Relaxed crystal structures

LiBePS4 (I-4), relaxed in r2SCAN:
{"group": "I-4", "cell": {"a": 5.605, "c": 8.55}, "sites": [["Be", "2a", 0, 0, 0], ["Li", "2b", 0, 0, 0.5], ["P", "2c", 0, 0.5, 0.25], ["S", "8g", 0.1985, 0.2541, 0.1282]]}

B2PS (P-3m1), relaxed in r2SCAN:
{"group": "P-3m1", "cell": {"a": 3.144, "c": 12.317}, "sites": [["B", "2c", 0, 0, 0.0716], ["P", "2d", "1/3", "2/3", 0.1248], ["B", "2d", "1/3", "2/3", 0.2817], ["S", "2d", "2/3", "1/3", 0.3479]]}

B22P3S4 (P-3m1), relaxed in r2SCAN:
{"group": "P-3m1", "cell": {"a": 6.035, "c": 19.263}, "sites": [["B", "6i", 0.8956, 0.1044, 0.0721], ["B", "6i", 0.155, 0.845, 0.0175], ["P", "2d", "1/3", "2/3", 0.0434], ["B", "6i", 0.7715, 0.2285, 0.1325], ["B", "6i", 0.5104, 0.4896, 0.1871], ["P", "2d", "1/3", "2/3", 0.1601], ["B", "6i", 0.8234, 0.1766, 0.221], ["P", "2c", 0, 0, 0.2492], ["B", "6i", 0.5674, 0.4326, 0.2742], ["B", "2c", 0, 0, 0.3514], ["B", "6i", 0.5083, 0.4917, 0.3566], ["S", "2d", "2/3", "1/3", 0.4131], ["S", "6i", 0.1659, 0.8341, 0.3939]]}

B5PS (P63mc), relaxed in r2SCAN:
{"group": "P6_3mc", "cell": {"a": 6.208, "c": 13.338}, "sites": [["B", "6c", 0.5686, 0.4314, 0.0987], ["B", "6c", 0.8262, 0.1738, 0.0217], ["B", "6c", 0.7612, 0.2388, 0.8982], ["B", "6c", 0.5109, 0.4891, 0.9752], ["B", "6c", 0.502, 0.498, 0.2175], ["P", "2a", 0, 0, 0.0615], ["P", "2b", "1/3", "2/3", 0.9433], ["P", "2b", "2/3", "1/3", 0.2804], ["S", "6c", 0.1667, 0.8333, 0.2685]]}

B22P4S3 (R-3m), relaxed in r2SCAN:
{"group": "R-3m", "cell": {"a": 6.075, "c": 54.675}, "sites": [["B", "18h", 0.1043, 0.8957, 0.0254], ["B", "18h", 0.8453, 0.1547, 0.0062], ["P", "6c", 0, 0, 0.6819], ["B", "18h", 0.2287, 0.7713, 0.0465], ["B", "18h", 0.4893, 0.5107, 0.0657], ["P", "6c", 0, 0, 0.723], ["B", "18h", 0.1773, 0.8227, 0.0777], ["P", "6c", 0, 0, 0.0867], ["B", "18h", 0.4317, 0.5683, 0.0966], ["B", "6c", 0, 0, 0.1222], ["B", "18h", 0.4942, 0.5058, 0.1254], ["P", "6c", 0, 0, 0.4779], ["S", "18h", 0.8342, 0.1658, 0.1369]]}

B22P4S3 (C2/m), relaxed in r2SCAN:
{"group": "C2/m", "cell": {"a": 10.517, "b": 6.078, "c": 18.485, "beta": 99.92}, "sites": [["B", "4i", 0.1272, 0, 0.0763], ["B", "8j", 0.9707, 0.1564, 0.0762], ["B", "4i", 0.8508, 0, 0.0184], ["B", "8j", 0.0829, 0.2319, 0.0186], ["P", "4i", 0.6805, 0, 0.0456], ["B", "4i", 0.2709, 0, 0.1399], ["B", "8j", 0.9277, 0.343, 0.1397], ["B", "4i", 0.5489, 0, 0.197], ["B", "8j", 0.8151, 0.7339, 0.1974], ["P", "4i", 0.718, 0, 0.1692], ["B", "4i", 0.2481, 0, 0.2334], ["B", "8j", 0.9821, 0.266, 0.2331], ["P", "4i", 0.0788, 0, 0.2604], ["B", "4i", 0.5202, 0, 0.2895], ["B", "8j", 0.8725, 0.6472, 0.2901], ["B", "4i", 0.111, 0, 0.3671], ["B", "4i", 0.6093, 0, 0.3756], ["B", "8j", 0.8677, 0.7408, 0.3768], ["P", "4i", 0.4687, 0, 0.434], ["S", "4i", 0.9582, 0, 0.4112], ["S", "8j", 0.2076, 0.2481, 0.4111]]}

B22P3Se4 (P-3m1), relaxed in r2SCAN:
{"group": "P-3m1", "cell": {"a": 6.163, "c": 19.61}, "sites": [["B", "6i", 0.896, 0.104, 0.0707], ["B", "6i", 0.1539, 0.8461, 0.0173], ["P", "2d", "1/3", "2/3", 0.0418], ["B", "6i", 0.7711, 0.2289, 0.1291], ["B", "6i", 0.5114, 0.4886, 0.1825], ["P", "2d", "1/3", "2/3", 0.157], ["B", "6i", 0.8223, 0.1777, 0.2159], ["P", "2c", 0, 0, 0.2422], ["B", "6i", 0.5692, 0.4308, 0.2681], ["B", "2c", 0, 0, 0.3418], ["B", "6i", 0.5098, 0.4902, 0.3482], ["Se", "2d", "2/3", "1/3", 0.4111], ["Se", "6i", 0.1659, 0.8341, 0.39]]}

BeSi3B21P3 (Pm), relaxed in r2SCAN:
{"group": "Pm", "cell": {"a": 8.831, "b": 6.081, "c": 5.562, "beta": 115.35}, "sites": [["Si", "1a", 0.02, 0, 0.655], ["B", "1a", 0.9814, 0, 0.2808], ["B", "2c", 0.1713, 0.1699, -0.0005], ["B", "2c", 0.8298, 0.1586, 0.0088], ["B", "1a", 0.1786, 0, 0.2669], ["Be", "1a", 0.7948, 0, 0.7016], ["B", "2c", 0.947, 0.2449, 0.823], ["B", "2c", 0.0458, 0.2383, 0.173], ["Si", "1a", 0.3957, 0, 0.5828], ["P", "1a", 0.5759, 0, 0.3793], ["Si", "1b", 0.5186, 0.5, 0.6545], ["B", "1b", 0.4826, 0.5, 0.2817], ["B", "2c", 0.6719, 0.6669, 0.0023], ["B", "2c", 0.3284, 0.6561, 0.0043], ["B", "1b", 0.6822, 0.5, 0.2714], ["B", "1b", 0.3084, 0.5, 0.7238], ["B", "2c", 0.4442, 0.7411, 0.821], ["B", "2c", 0.5443, 0.7376, 0.1683], ["P", "1b", 0.9007, 0.5, 0.5918], ["P", "1b", 0.0921, 0.5, 0.4059]]}

B22P3SeS3 (P-3m1), relaxed in r2SCAN:
{"group": "P-3m1", "cell": {"a": 6.06, "c": 19.417}, "sites": [["B", "6i", 0.8957, 0.1043, 0.0715], ["B", "6i", 0.1548, 0.8452, 0.0174], ["P", "2d", "1/3", "2/3", 0.0429], ["B", "6i", 0.7713, 0.2287, 0.1312], ["B", "6i", 0.5106, 0.4894, 0.1853], ["P", "2d", "1/3", "2/3", 0.1588], ["B", "6i", 0.8231, 0.1769, 0.219], ["P", "2c", 0, 0, 0.2462], ["B", "6i", 0.5679, 0.4321, 0.2719], ["B", "2c", 0, 0, 0.3474], ["B", "6i", 0.5054, 0.4946, 0.3527], ["Se", "2d", "2/3", "1/3", 0.4167], ["S", "6i", 0.1666, 0.8334, 0.3891]]}

B22P3S4 (R-3m), relaxed in r2SCAN:
{"group": "R-3m", "cell": {"a": 6.035, "c": 57.67}, "sites": [["B", "18h", 0.8956, 0.1044, 0.0241], ["B", "18h", 0.155, 0.845, 0.0058], ["P", "6c", 0, 0, 0.3478], ["B", "18h", 0.7715, 0.2285, 0.0443], ["B", "18h", 0.5104, 0.4896, 0.0625], ["P", "6c", 0, 0, 0.3868], ["B", "18h", 0.8234, 0.1766, 0.0738], ["P", "6c", 0, 0, 0.0833], ["B", "18h", 0.5674, 0.4326, 0.0916], ["B", "6c", 0, 0, 0.1174], ["B", "18h", 0.5083, 0.4917, 0.1191], ["S", "6c", 0, 0, 0.8046], ["S", "18h", 0.1661, 0.8339, 0.1316]]}
